Relaxed structures: RuPd7

One point defect at a time was put into RuPd7: Ru vacancy; Pd vacancy (next to 12 Pd); O interstitial. The perfect cell has 32 atoms. Its lattice was held, and the atoms relaxed.

RuPd7 (Fm-3m), relaxed in r2SCAN:
{"group": "Fm-3m", "cell": {"a": 7.777}, "sites": [["Pd", "4b", 0, 0, 0.5], ["Pd", "24d", 0, 0.25, 0.25], ["Ru", "4a", 0, 0, 0]]}

A neutral Ru vacancy in RuPd7 (Fm-3m), 32-atom cell, relaxed in r2SCAN:
{"group": "Pm-3m", "cell": {"a": 7.777}, "sites": [["Pd", "1b", 0.5, 0.5, 0.5], ["Pd", "3d", 0, 0, 0.5], ["Pd", "12i", 0, 0.2515, 0.2515], ["Pd", "12j", 0.2502, 0.2502, 0.5], ["Ru", "3c", 0, 0.5, 0.5]]}

A neutral Ru vacancy in RuPd7 (Fm-3m), 32-atom cell, relaxed in PBEsol:
{"group": "Pm-3m", "cell": {"a": 7.719}, "sites": [["Pd", "1b", 0.5, 0.5, 0.5], ["Pd", "3d", 0, 0, 0.5], ["Pd", "12i", 0, 0.2509, 0.2509], ["Pd", "12j", 0.25, 0.25, 0.5], ["Ru", "3c", 0, 0.5, 0.5]]}

A neutral Pd vacancy (next to 12 Pd) in RuPd7 (Fm-3m), 32-atom cell, relaxed in r2SCAN:
{"group": "Pm-3m", "cell": {"a": 7.777}, "sites": [["Pd", "3d", 0, 0, 0.5], ["Pd", "12i", 0, 0.2509, 0.2509], ["Pd", "12j", 0.2537, 0.2537, 0.5], ["Ru", "1a", 0, 0, 0], ["Ru", "3c", 0, 0.5, 0.5]]}

A neutral Pd vacancy (next to 12 Pd) in RuPd7 (Fm-3m), 32-atom cell, relaxed in PBEsol:
{"group": "Pm-3m", "cell": {"a": 7.719}, "sites": [["Pd", "3d", 0, 0, 0.5], ["Pd", "12i", 0, 0.2509, 0.2509], ["Pd", "12j", 0.2537, 0.2537, 0.5], ["Ru", "1a", 0, 0, 0], ["Ru", "3c", 0, 0.5, 0.5]]}

A neutral O interstitial in RuPd7 (Fm-3m), 32-atom cell, relaxed in r2SCAN:
{"group": "P4mm", "cell": {"a": 7.777, "c": 7.777}, "sites": [["O", "1b", 0.5, 0.5, 0.1746], ["Pd", "1a", 0, 0, 0.5037], ["Pd", "1b", 0.5, 0.5, 0.5173], ["Pd", "2c", 0, 0.5, 0.0037], ["Pd", "4d", 0.2467, 0.2467, 0.505], ["Pd", "4d", 0.2495, 0.2495, 0.0021], ["Pd", "4e", 0, 0.2457, 0.2521], ["Pd", "4e", 0, 0.2471, 0.7539], ["Pd", "4f", 0.2373, 0.5, 0.2647], ["Pd", "4f", 0.2382, 0.5, 0.7477], ["Ru", "1a", 0, 0, 0.0023], ["Ru", "1b", 0.5, 0.5, 0.9436], ["Ru", "2c", 0, 0.5, 0.4997]]}

A neutral O interstitial in RuPd7 (Fm-3m), 32-atom cell, relaxed in PBEsol:
{"group": "P4mm", "cell": {"a": 7.719, "c": 7.719}, "sites": [["O", "1b", 0.5, 0.5, 0.1811], ["Pd", "1a", 0, 0, 0.5037], ["Pd", "1b", 0.5, 0.5, 0.5166], ["Pd", "2c", 0, 0.5, 0.0026], ["Pd", "4d", 0.2472, 0.2472, 0.5046], ["Pd", "4d", 0.2496, 0.2496, 0.002], ["Pd", "4e", 0, 0.2457, 0.252], ["Pd", "4e", 0, 0.2473, 0.7534], ["Pd", "4f", 0.2366, 0.5, 0.2629], ["Pd", "4f", 0.2393, 0.5, 0.7481], ["Ru", "1a", 0, 0, 0.0018], ["Ru", "1b", 0.5, 0.5, 0.9482], ["Ru", "2c", 0, 0.5, 0.5007]]}
